Relaxed surfaces of MoRhSi2 (P21)

Miller indices refer to the conventional cell with roughly a = 4.8 Å, b = 4.8 Å, c = 4.8 Å, beta = 90.3°. A slab's termination, or an adsorbate's site, needn't be the most stable one. Unless it was free, the lattice is the bulk crystal's, which may come from another functional.

A (100) slab (4 Mo, 4 Rh and 8 Si atoms), relaxed in r2SCAN:
16
Lattice="4.6954 0 0 0 4.8354 0 0 0 22.9689" pbc="T T F"
Si 0.758 0.687 7.443
Rh 1.679 2.949 7.582
Si 3.996 2.796 8.165
Mo 3.05 0.445 8.477
Mo 0.601 4.346 9.714
Si 1.576 1.978 9.837
Rh 4.043 1.912 10.849
Si 3.068 4.437 10.843
Si 0.721 0.457 12.125
Rh 1.695 2.982 12.12
Si 3.924 2.916 13.132
Mo 2.948 0.548 13.255
Mo 0.702 4.449 14.492
Si 1.648 2.097 14.804
Rh 4.027 1.945 15.387
Si 3.106 4.207 15.526

A (100) slab with H2O added as an adsorbate (2 H, 8 Mo, 1 O, 8 Rh and 16 Si atoms), relaxed in r2SCAN with the first 16 atoms held:
35
Lattice="4.6954 4.8354 0 -4.6954 4.8354 0 0 0 22.9689" pbc="T T F"
Si -3.937 5.522 6.193
Si 0.758 5.522 6.193
Rh 1.679 2.949 6.332
Rh 1.679 7.785 6.332
Si -0.7 2.796 6.915
Si -0.7 7.632 6.915
Mo -1.646 5.281 7.227
Mo 3.05 5.281 7.227
Mo -4.095 4.346 8.464
Mo 0.601 4.346 8.464
Si 1.576 1.978 8.587
Si 1.576 6.814 8.587
Rh -0.653 1.912 9.599
Si -1.627 4.437 9.593
Si 3.068 4.437 9.593
Rh -0.653 6.747 9.599
Rh 1.698 2.987 10.864
Si -3.966 5.293 10.873
Si 0.71 5.291 10.891
Rh 1.687 7.815 10.875
Si -0.775 2.914 11.879
Si -0.781 7.722 11.916
Mo -1.753 5.399 12.017
Mo 2.955 5.367 11.998
Mo 0.691 4.406 13.248
Mo -4.027 4.464 13.241
Si 1.618 6.946 13.425
Si 1.635 2.075 13.598
Rh -0.712 1.947 14.15
Rh -0.667 6.763 14.206
Si -1.619 4.224 14.284
Si 3.066 4.236 14.296
H 0.683 6.037 16.396
O 0.032 6.753 16.425
H 0.553 7.562 16.499

A (100) slab with NH3 added as an adsorbate (3 H, 8 Mo, 1 N, 8 Rh and 16 Si atoms), relaxed in r2SCAN with the first 16 atoms held:
36
Lattice="4.6954 4.8354 0 -4.6954 4.8354 0 0 0 22.9689" pbc="T T F"
Si -3.937 5.522 6.193
Si 0.758 5.522 6.193
Rh 1.679 2.949 6.332
Rh 1.679 7.785 6.332
Si -0.7 2.796 6.915
Si -0.7 7.632 6.915
Mo -1.646 5.281 7.227
Mo 3.05 5.281 7.227
Mo -4.095 4.346 8.464
Mo 0.601 4.346 8.464
Si 1.576 1.978 8.587
Si 1.576 6.814 8.587
Rh -0.653 1.912 9.599
Si -1.627 4.437 9.593
Si 3.068 4.437 9.593
Rh -0.653 6.747 9.599
Rh 1.687 2.975 10.877
Si -3.988 5.293 10.897
Si 0.735 5.293 10.868
Rh 1.702 7.825 10.859
Si -0.775 2.879 11.918
Si -0.774 7.752 11.88
Mo -1.739 5.363 12.004
Mo 2.943 5.407 12.014
Mo 0.667 4.471 13.238
Mo -3.99 4.39 13.251
Si 1.625 2.116 13.426
Si 1.651 6.897 13.627
Rh -0.647 1.917 14.234
Rh -0.709 6.785 14.153
Si -1.626 4.235 14.305
Si 3.082 4.241 14.28
N -0.015 1.912 16.352
H 0.617 1.132 16.494
H 0.484 2.773 16.548
H -0.791 1.828 16.996

A (100) slab with NH3 added as an adsorbate (3 H, 8 Mo, 1 N, 8 Rh and 16 Si atoms), relaxed in r2SCAN with the first 16 atoms held:
36
Lattice="4.6954 4.8354 0 -4.6954 4.8354 0 0 0 22.9689" pbc="T T F"
Si -3.937 5.522 6.193
Si 0.758 5.522 6.193
Rh 1.679 2.949 6.332
Rh 1.679 7.785 6.332
Si -0.7 2.796 6.915
Si -0.7 7.632 6.915
Mo -1.646 5.281 7.227
Mo 3.05 5.281 7.227
Mo -4.095 4.346 8.464
Mo 0.601 4.346 8.464
Si 1.576 1.978 8.587
Si 1.576 6.814 8.587
Rh -0.653 1.912 9.599
Si -1.627 4.437 9.593
Si 3.068 4.437 9.593
Rh -0.653 6.747 9.599
Si 0.764 5.321 10.845
Rh 1.703 2.987 10.88
Si -3.984 5.296 10.893
Rh 1.693 7.817 10.87
Si -0.776 2.886 11.858
Si -0.742 7.746 11.857
Mo -1.733 5.378 12
Mo 2.941 5.376 12.074
Mo 0.62 4.469 13.185
Mo -3.986 4.446 13.253
Si 1.697 2.112 13.555
Si 1.688 6.955 13.574
Rh -0.604 2.014 14.12
Rh -0.612 6.767 14.124
Si 3.154 4.14 14.311
Si -1.609 4.246 14.312
H 1.625 5.325 15.95
N 2.28 4.543 16.058
H 1.747 3.727 16.356
H 2.982 4.773 16.757
